Relaxed structures: MgS0.875Te0.125/Zn0.5Cd0.5Se on Zn0.875Cd0.125Se(001)

Each layer is strained to the substrate's lattice, and an alloy is one quasirandom cell.

Bulk Zn0.5Cd0.5Se, strained in its (001) plane (Zn0.5Cd0.5Se), relaxed in r2SCAN+rVV10:
{"group": "C2", "cell": {"a": 11.412, "b": 11.412, "c": 12.2, "beta": 90.0}, "sites": [["Cd", "4c", 0.1245, 0.3688, 0.6301], ["Cd", "4c", 0.1248, 0.8811, 0.631], ["Cd", "4c", 0.131, 0.6252, 0.8802], ["Cd", "4c", 0.1315, 0.625, 0.3697], ["Se", "2a", 0, 0.2499, 0], ["Se", "2a", 0, 0.7634, 0], ["Se", "2b", 0, 0.2342, 0.5], ["Se", "2b", 0, 0.7498, 0.5], ["Se", "4c", 0.007, 0.4934, 0.2385], ["Se", "4c", 0.0072, 0.0075, 0.238], ["Se", "4c", 0.2354, 0.2512, 0.2493], ["Se", "4c", 0.2427, 0.9925, 0.9899], ["Se", "4c", 0.243, 0.0065, 0.4882], ["Se", "4c", 0.2499, 0.2502, 0.7725], ["Zn", "4c", 0.1203, 0.1248, 0.3688], ["Zn", "4c", 0.1206, 0.125, 0.881], ["Zn", "4c", 0.1247, 0.3706, 0.1195], ["Zn", "4c", 0.1249, 0.8795, 0.119]]}

A superlattice of the two layers (12 Cd, 24 Mg, 21 S, 24 Se, 3 Te and 12 Zn atoms), relaxed in r2SCAN:
96
Lattice="8.0695 0 0 0 8.0695 0 0 0 35.6738" pbc="T T T"
Mg 3.837 4.007 0.621
Mg 0.188 4.014 0.684
Mg 0.013 0.02 0.888
Mg 4.023 0.012 0.855
Te 6.029 4.043 2.204
S 2.03 0.005 2.289
S 2.034 4.021 2.267
S 6.042 8.064 2.268
Mg 2.044 2.015 3.687
Mg 2.029 6.047 3.687
Mg 6.028 1.875 3.811
Mg 6.046 6.196 3.838
S 0.031 1.996 5.084
S 4.007 1.994 5.168
S 0.038 6.071 5.15
S 4.002 6.071 5.176
Mg 0.024 0.037 6.516
Mg 0.004 3.997 6.48
Mg 4.021 0.001 6.586
Mg 4.037 4.029 6.55
S 1.991 0.041 7.926
S 6.087 0.045 7.918
S 1.989 3.988 7.916
S 6.087 3.991 7.912
Mg 6.217 6.049 9.233
Mg 1.871 6.058 9.214
Mg 2.02 2 9.382
Mg 6.06 2.022 9.408
S 0.024 1.995 10.799
S 4.021 1.985 10.814
S 0.023 6.09 10.785
Te 4.031 6.076 10.82
Mg 0.165 4.047 12.131
Mg 8.066 0.008 12.271
Mg 3.886 3.861 12.349
Mg 4.046 0.165 12.461
S 1.968 0.03 13.751
S 6.104 0.032 13.786
S 1.956 4.02 13.807
Te 6.132 4.021 13.842
Mg 1.95 1.997 15.201
Mg 1.987 6.089 15.171
Mg 6.104 1.835 15.417
Mg 6.075 6.249 15.369
S 3.97 1.982 16.575
S 3.979 6.091 16.595
S 0.052 6.205 16.72
S 0.066 1.892 16.754
Zn 0.057 0.009 18.138
Cd 3.992 4.027 18.077
Cd 0.027 4.057 18.104
Cd 3.948 0.011 18.173
Se 6.157 0.091 19.593
Se 6.037 3.946 19.711
Se 2.019 4.047 19.828
Se 1.882 8.06 19.766
Zn 6.088 1.981 21.146
Zn 1.981 1.998 21.175
Zn 1.984 6.074 21.202
Cd 6.093 6.094 21.206
Se 4.039 1.9 22.506
Se 8.064 2.019 22.628
Se 3.92 6.15 22.663
Se 0.12 6.043 22.777
Zn 0.034 0.038 24.096
Zn 3.996 0.039 24.097
Zn 0.03 3.987 24.11
Cd 3.982 3.972 24.121
Se 6.052 0.007 25.427
Se 2.013 0.121 25.557
Se 6.162 4.036 25.564
Se 1.885 3.925 25.7
Zn 1.981 1.978 27.163
Cd 6.115 1.974 27.175
Cd 1.969 6.106 27.164
Cd 6.108 6.105 27.165
Se 3.93 2.019 28.613
Se 0.128 1.886 28.772
Se 4.04 6.036 28.758
Se 0.001 6.162 28.914
Cd 4.011 0.043 30.342
Zn 0.028 0.034 30.384
Cd 0.044 3.979 30.362
Cd 3.974 3.976 30.369
Se 1.925 0.012 31.935
Se 6.151 0.127 31.856
Se 6.045 3.907 31.969
Se 2.008 4.036 32.109
Zn 1.994 1.959 33.421
Zn 1.986 6.126 33.406
Cd 6.067 6.081 33.418
Zn 6.075 1.988 33.456
Se 4.017 1.935 34.824
Se 0.018 1.959 34.876
Se 3.905 6.121 34.908
Se 0.116 6.112 34.962
